Relaxed point defects in La3CrN5 (I4/mcm)

Each is one defect in a periodic cell, named by the atoms that it adds and removes. Nearby atoms may have rearranged, and its site needn't be the most stable one. Unless it was free, the lattice is the bulk crystal's, which may come from another functional.

One N vacancy (Cr10La30N49, net moment 0.1 μB), relaxed in r2SCAN+rVV10:
89
Lattice="0 0 11.244 -10.2572 -3.4191 -5.622 3.4191 -10.2572 5.622" pbc="T T T"
Cr -6.874 -3.403 -2.823
N -7.814 -9.293 -1.767
N -5.918 -4.42 -1.796
N -9.263 -5.876 -1.748
La -5.645 -9.075 0
N -6.82 -6.867 0
La -4.613 -5.65 0
La -7.997 -4.613 0
N -3.427 -3.395 0
La -5.671 -2.231 0
La -2.318 -1.261 0
N -5.98 -11.335 1.718
N -9.263 -5.876 1.748
N -0.858 -2.341 1.718
N -7.814 -9.293 1.767
N -4.38 -7.815 1.761
N -2.458 -5.861 1.761
N -5.918 -4.42 1.796
Cr -6.855 -10.293 2.799
La -3.38 -10.245 2.844
La -6.826 -6.877 2.778
Cr -3.419 -6.838 2.811
La -0.012 -6.8 2.778
Cr -6.874 -3.403 2.823
La -3.458 -3.431 2.844
Cr 0.016 -3.383 2.799
La 0 0 2.95
N -5.837 -9.338 3.826
N -1.001 -4.339 3.826
N -4.381 -12.682 3.874
N -0.965 -11.233 3.855
N 1.078 -9.399 3.904
N -2.442 -7.799 3.861
N -4.396 -5.878 3.861
N -7.916 -4.277 3.904
N -5.874 -2.443 3.855
N -2.457 -0.994 3.874
La -5.644 -11.416 5.622
N -3.39 -10.239 5.622
La -8.026 -9.09 5.622
La -1.182 -9.064 5.622
La -4.608 -8.032 5.622
La 2.158 -7.939 5.622
N -6.862 -6.846 5.622
N 0.024 -6.83 5.622
La -8.996 -5.738 5.622
La -2.231 -5.644 5.622
La -5.656 -4.612 5.622
La 1.188 -4.586 5.622
N -3.448 -3.437 5.622
La -1.194 -2.261 5.622
N 0 0 5.622
N 1.078 -9.399 7.34
N -7.916 -4.277 7.34
N -4.381 -12.682 7.37
N -0.965 -11.233 7.389
N -5.837 -9.338 7.418
N -2.442 -7.799 7.383
N -4.396 -5.878 7.383
N -1.001 -4.339 7.418
N -5.874 -2.443 7.389
N -2.457 -0.994 7.37
La 0 0 8.294
Cr -6.855 -10.293 8.445
Cr 0.036 -10.274 8.421
La -3.38 -10.245 8.4
Cr -3.419 -6.838 8.433
La -3.458 -3.431 8.4
Cr 0.016 -3.383 8.445
La -6.826 -6.877 8.466
La -0.012 -6.8 8.466
N -0.92 -9.256 9.448
N -5.98 -11.335 9.526
N -4.38 -7.815 9.483
N 2.425 -7.8 9.496
N -2.458 -5.861 9.483
N 0.976 -4.384 9.477
N -0.858 -2.341 9.526
La -4.52 -12.415 11.244
La -1.167 -11.445 11.244
N -3.411 -10.281 11.244
La 1.158 -9.063 11.244
La -2.225 -8.027 11.244
N -0.018 -6.809 11.244
La -1.193 -4.601 11.244
N -0.92 -9.256 13.04
N 2.425 -7.8 12.992
N 0.976 -4.384 13.011
Cr 0.036 -10.274 14.067
